Relaxed structures: R32 Ni3S2(01-12) on Cc BiScO3(010)

4 cells of Ni3S2(01-12) on 1 of BiScO3(010), with [21-3-2] along [100]; the film is strained by +3.3% and +0.0% in the plane and −1.3% along its normal. The learned potential PET-MAD placed the film on the substrate, for up to three pairs of terminations. DFT then relaxed up to 6 Å on each side of the interface, with the rest of the substrate held and the rest of the film rigid, and the same atoms of each slab alone.

The strained slab of R32 Ni3S2(01-12) alone (60 Ni and 40 S atoms), relaxed in r2SCAN+rVV10:
100
Lattice="9.8554 0 0 3.1643 9.5394 0 0 0 28" pbc="T T F"
S 1.936 2.133 7.026
S 5.191 4.518 7.026
S 8.446 6.902 7.026
S 11.701 9.287 7.026
Ni 9.857 1.355 7.641
Ni 3.257 3.739 7.641
Ni 6.511 6.124 7.641
Ni 9.767 8.509 7.641
Ni 2.096 0.576 8.529
Ni 5.351 2.961 8.529
Ni 8.606 5.346 8.529
Ni 11.861 7.731 8.529
Ni 8.054 0.521 9.068
Ni 1.453 2.906 9.068
Ni 4.708 5.291 9.068
Ni 7.963 7.676 9.068
S 10.12 1.091 9.79
S 6.874 2.243 9.79
S 3.52 3.476 9.791
S 10.129 4.628 9.79
S 6.775 5.861 9.79
S 3.528 7.013 9.79
S 10.03 8.245 9.791
S 6.783 9.398 9.79
Ni 4.737 1.676 10.472
Ni 7.992 4.061 10.472
Ni 11.247 6.446 10.472
Ni 4.647 8.83 10.472
Ni 6.83 0.45 11.179
Ni 10.085 2.834 11.179
Ni 3.485 5.219 11.179
Ni 6.74 7.604 11.179
Ni 3.143 0.464 11.906
Ni 6.399 2.848 11.906
Ni 9.653 5.233 11.906
Ni 3.053 7.618 11.906
S 5.195 1.04 12.6
S 1.841 2.188 12.598
S 8.45 3.424 12.6
S 5.096 4.572 12.598
S 11.705 5.809 12.6
S 8.351 6.957 12.598
S 5.105 8.194 12.6
S 11.606 9.342 12.598
Ni 9.625 1.599 13.27
Ni 3.025 3.984 13.27
Ni 6.279 6.369 13.27
Ni 9.534 8.753 13.27
Ni 1.861 0.408 14
Ni 5.116 2.792 14
Ni 8.371 5.177 14
Ni 11.626 7.562 14
Ni 8.011 0.416 14.718
Ni 1.411 2.801 14.718
Ni 4.665 5.186 14.718
Ni 7.92 7.571 14.718
S 10.063 1.006 15.399
S 6.737 2.164 15.418
S 3.463 3.391 15.399
S 9.992 4.549 15.418
S 6.718 5.776 15.399
S 3.392 6.934 15.418
S 9.973 8.161 15.399
S 6.647 9.319 15.418
Ni 4.651 1.572 16.098
Ni 7.906 3.957 16.098
Ni 11.161 6.342 16.098
Ni 4.56 8.727 16.098
Ni 6.743 0.384 16.825
Ni 9.997 2.769 16.825
Ni 3.397 5.153 16.825
Ni 6.652 7.538 16.825
Ni 3.021 0.399 17.534
Ni 6.276 2.783 17.534
Ni 9.531 5.168 17.534
Ni 2.93 7.553 17.534
S 5.066 0.941 18.21
S 1.749 2.142 18.218
S 8.321 3.326 18.21
S 5.003 4.526 18.218
S 11.576 5.711 18.21
S 8.258 6.911 18.218
S 4.975 8.096 18.21
S 11.513 9.296 18.218
Ni 9.488 1.629 18.935
Ni 2.888 4.014 18.935
Ni 6.143 6.398 18.935
Ni 9.397 8.783 18.935
Ni 1.587 0.229 19.46
Ni 4.842 2.614 19.46
Ni 8.097 4.999 19.46
Ni 11.352 7.384 19.46
Ni 8.195 0.1 20.34
Ni 1.595 2.485 20.34
Ni 4.85 4.87 20.34
Ni 8.105 7.255 20.34
S 10.075 0.94 20.997
S 3.474 3.324 20.997
S 6.729 5.709 20.997
S 9.984 8.094 20.997
